Relaxed surfaces of Bi2Si2O7 (Fd-3m)

Miller indices refer to the conventional cell with roughly a = 9.8 Å. A slab's termination, or an adsorbate's site, needn't be the most stable one. Unless it was free, the lattice is the bulk crystal's, which may come from another functional.

A (210) slab (20 Bi, 70 O and 20 Si atoms), relaxed in r2SCAN with the first 47 atoms held:
110
Lattice="9.8709 0 0 -4.9355 11.036 0 0 0 27.7032" pbc="T T F"
O -4.3 10.484 11.644
O -1.234 10.484 11.644
O 1.832 10.484 11.644
O 6.169 5.502 11.912
O 1.234 1.923 12.213
Si 2.468 3.311 12.196
Bi 7.403 3.311 12.196
O 3.702 4.699 12.18
Bi 0 8.829 12.196
Si 4.935 8.829 12.196
O 8.637 1.12 12.48
O -1.832 7.173 12.748
O 1.234 7.173 12.748
O 4.3 7.173 12.748
O 3.702 2.191 13.016
Bi 2.468 0 13.3
Si 7.403 0 13.3
O 6.169 1.388 13.283
Bi 0 5.518 13.3
Si 4.935 5.518 13.3
O 3.702 9.648 13.316
O -3.702 8.845 13.584
O -1.234 3.863 13.852
O 1.832 3.863 13.852
O 5.571 3.863 13.852
O 1.234 9.916 14.119
Bi 0 2.207 14.403
Si 4.935 2.207 14.403
O 6.169 6.337 14.42
Si -2.468 7.725 14.403
Bi 2.468 7.725 14.403
O -1.234 9.113 14.387
O 3.702 5.534 14.688
O 1.234 0.552 14.955
O 4.3 0.552 14.955
O 8.038 0.552 14.955
O -1.234 6.605 15.223
O 3.702 3.027 15.523
Si 2.468 4.414 15.507
Bi 7.403 4.414 15.507
O 1.234 5.802 15.491
Si 0 9.932 15.507
Bi 4.935 9.932 15.507
O 6.169 2.224 15.791
O -3.103 8.277 16.059
O 0.635 8.277 16.059
O 3.702 8.277 16.059
O -3.103 10.422 7.431
Bi 0.715 1.061 7.65
O 2.077 2.569 7.871
O 4.547 3.292 8.383
O 3.177 9.571 8.506
Bi 7.448 1.669 8.706
Si 3.292 2.468 8.935
Bi 4.789 8.336 8.944
O 3.663 6.569 8.963
O 3.787 0.881 9.096
O 0.549 5.053 9.166
O 6.261 0.073 9.317
Bi -2.244 10.09 9.399
O 6.734 6.208 9.609
O 1.154 0.681 9.708
Bi 5.051 4.887 9.927
Si 2.492 9.95 10.045
O 8.555 0.413 10.095
O 6.595 2.899 10.126
O 1.297 8.696 10.077
Bi 1.85 6.636 10.178
O -0.369 2.607 10.292
Si 0.066 4.182 10.403
O 3.02 2.869 10.535
O -1.216 7.662 10.525
O 3.776 8.881 10.835
Bi 5.064 1.085 11.002
Si 0.05 0.962 11.061
Si -2.596 6.902 11.062
O 6.104 8.119 11.148
O -1.146 4.886 11.282
O 1.232 4.348 11.575
Si 7.155 0.967 16.283
O 1.363 3.25 16.393
Bi 4.871 6.412 16.433
O -1.212 2.778 16.516
Si -0.017 6.577 16.518
O 1.181 10.707 16.546
Bi 3.032 1.515 16.87
O -1.17 9.96 16.877
O 3.069 5.039 17.049
O -0.613 5.039 17.076
Si -2.084 8.706 17.255
O 0.854 0.038 17.399
Si 0.053 3.502 17.503
O 8.07 0.455 17.636
O -1.197 7.412 17.712
Bi 2.151 8.85 17.761
O 1.301 6.747 17.933
Si 9.581 0.633 18.339
Si 2.12 5.375 18.378
O 4.169 2.724 18.481
O 4.204 8.283 18.53
O -0.085 2.2 18.628
O -3.035 8.862 18.608
O 1.043 4.253 18.69
O 6.104 5.536 18.872
Si 5.285 9.063 19.412
O 3.161 5.556 19.59
O 4.765 10.611 19.646
Bi 4.676 4.114 19.828
Bi -2.554 6.916 19.792
O 5.785 8.171 20.678

A (211) slab (24 Bi, 84 O and 24 Si atoms), relaxed in r2SCAN with the first 48 atoms held:
132
Lattice="6.9798 0 0 0 17.0969 0 0 0 26.5493" pbc="T T F"
Bi 0 0 11.26
Bi 3.49 0 11.26
Si 0 8.548 11.26
Si 3.49 8.548 11.26
O 0.423 2.483 11.504
O 3.067 2.483 11.504
O 0.423 6.757 11.504
O 3.067 6.757 11.504
O 5.235 8.182 11.778
O 5.235 12.456 11.778
Si 1.745 5.699 12.267
Bi 5.235 5.699 12.267
O 1.745 12.11 12.267
Bi 1.745 14.247 12.267
Si 5.235 14.247 12.267
O 1.745 16.385 12.267
O 5.235 3.216 12.756
O 5.235 16.039 12.756
O 0.423 4.641 13.03
O 3.067 4.641 13.03
O 0.423 8.915 13.03
O 3.067 8.915 13.03
Si 0 2.849 13.275
Si 3.49 2.849 13.275
Bi 0 11.398 13.275
Bi 3.49 11.398 13.275
O 3.913 1.058 13.519
O 6.557 1.058 13.519
O 3.913 13.881 13.519
O 6.557 13.881 13.519
O 1.745 2.483 13.793
O 1.745 6.757 13.793
Bi 1.745 0 14.282
Si 5.235 0 14.282
O 5.235 6.411 14.282
Si 1.745 8.548 14.282
Bi 5.235 8.548 14.282
O 5.235 10.686 14.282
O 1.745 10.34 14.771
O 1.745 14.614 14.771
O 3.913 3.216 15.045
O 6.557 3.216 15.045
O 3.913 16.039 15.045
O 6.557 16.039 15.045
Bi 0 5.699 15.29
Bi 3.49 5.699 15.29
Si 0 14.247 15.29
Si 3.49 14.247 15.29
O 4.287 3.366 6.885
Bi 4.521 5.562 6.947
O 1.208 16.782 7.076
O 5.154 7.997 7.288
Bi 6.355 15.853 7.257
Bi 6.15 11.817 7.448
O 3.157 0.99 7.58
O 0.852 10.536 7.567
O 2.618 5.943 7.682
O 0.185 13.897 7.69
Si 3.874 2.345 8.032
O 2.937 13.494 8.029
Si 2.129 17.08 8.37
Bi 1.576 8.679 8.492
O 5.638 5.198 8.71
Si 5.15 8.669 8.711
O 5.126 10.34 8.797
O 5.179 1.739 8.911
O 5.229 14.61 8.887
Bi 1.015 5.518 9.03
O 3.055 15.916 9.087
O 3.049 3.188 9.175
O 0.641 3.353 9.18
O 0.228 15.913 9.226
Bi 2.115 11.907 9.33
Si 3.689 14.263 9.301
O 6.563 8.233 9.519
O 6.46 12.375 9.499
Si 6.834 14.172 9.477
O 3.818 8.251 9.565
O 1.736 0.897 9.793
O 4.064 12.473 9.8
O 1.471 13.823 10.035
Bi 5.611 3.414 10.067
Si 1.85 2.947 10.413
Si 5.205 11.306 10.471
O 1.687 8.865 10.645
O 1.795 4.646 10.877
O 3.898 10.29 11.074
O 6.495 10.286 11.061
O 6.452 14.621 11.132
O 3.858 14.671 11.064
O 2.962 8.175 15.417
O 0.368 8.125 15.485
O 0.408 12.506 15.475
O 3.005 12.51 15.489
O 5.285 1.053 15.672
O 5.177 13.931 15.904
Si 5.34 2.752 16.137
Si 1.715 11.49 16.078
Bi 2.121 2.285 16.482
O 4.961 8.973 16.515
O 0.574 10.323 16.75
O 5.226 4.802 16.756
O 0.328 14.545 16.985
O 3.073 14.562 17.031
Si 3.344 8.624 17.072
O 2.97 10.421 17.05
Si 0.199 8.533 17.249
Bi 5.605 10.889 17.219
O 3.718 6.882 17.324
O 4.131 2.346 17.37
O 6.539 2.511 17.374
Bi 4.505 0.181 17.52
O 6.545 6.879 17.463
O 1.689 3.96 17.638
O 1.739 8.186 17.662
O 2.148 0.501 17.839
O 1.636 12.456 17.753
Si 1.66 14.127 17.839
Bi 5.066 14.117 18.057
Si 5.619 5.716 18.179
Si 0.384 3.354 18.517
O 6.427 9.302 18.52
O 3.675 8.899 18.859
O 6.108 16.853 18.867
O 6.647 4.709 18.97
O 4.342 12.26 18.982
Bi 2.66 10.979 19.102
Bi 2.865 6.943 19.292
O 1.665 14.799 19.262
O 4.697 6.013 19.474
Bi 1.031 0.137 19.602
O 0.798 2.333 19.664

A (100) slab (12 Bi, 42 O and 12 Si atoms), relaxed in r2SCAN with the first 28 atoms held:
66
Lattice="6.9798 0 0 0 6.9798 0 0 0 29.2664" pbc="T T F"
O 5.235 0 11.53
Bi 1.745 1.745 12.165
Si 5.235 1.745 12.165
Bi 1.745 5.235 12.165
Si 5.235 5.235 12.165
O 5.235 3.49 12.801
O 3.913 1.322 13.399
O 6.557 1.322 13.399
O 1.745 3.49 13.399
O 3.913 5.658 13.399
O 6.557 5.658 13.399
O 1.745 0 13.998
Si 0 0 14.633
Si 3.49 0 14.633
Bi 0 3.49 14.633
Bi 3.49 3.49 14.633
O 5.235 0 15.268
O 0.423 1.322 15.867
O 3.067 1.322 15.867
O 5.235 3.49 15.867
O 0.423 5.658 15.867
O 3.067 5.658 15.867
O 1.745 3.49 16.466
Si 1.745 1.745 17.101
Bi 5.235 1.745 17.101
Si 1.745 5.235 17.101
Bi 5.235 5.235 17.101
O 1.745 0 17.736
Bi 5.235 2.697 7.39
O 5.235 0.665 7.609
O 1.745 6.801 7.657
Si 1.745 5.348 8.225
O 0.177 2.359 8.601
O 3.313 2.359 8.601
O 0.356 4.755 8.629
O 3.133 4.755 8.629
O 5.235 3.643 9.321
Bi 3.654 0.363 9.373
Bi 6.816 0.363 9.373
Si 3.572 3.534 9.904
Si 6.898 3.534 9.904
O 1.745 0.043 10.417
O 1.745 3.477 10.47
O 3.925 2.145 10.998
O 6.545 2.145 10.998
O 3.88 4.775 11.069
O 6.59 4.775 11.069
O 0.39 4.775 18.197
O 3.1 4.775 18.197
O 0.435 2.145 18.268
O 3.055 2.145 18.268
O 5.235 0.043 18.849
O 5.235 3.477 18.796
Si 0.082 3.534 19.362
Si 3.408 3.534 19.362
Bi 0.164 0.363 19.894
Bi 3.326 0.363 19.894
O 1.745 3.643 19.946
O 3.846 4.755 20.638
O 6.623 4.755 20.638
O 3.667 2.359 20.665
O 6.802 2.359 20.665
Si 5.235 5.348 21.042
O 5.235 6.801 21.609
O 1.745 0.665 21.657
Bi 1.745 2.697 21.877
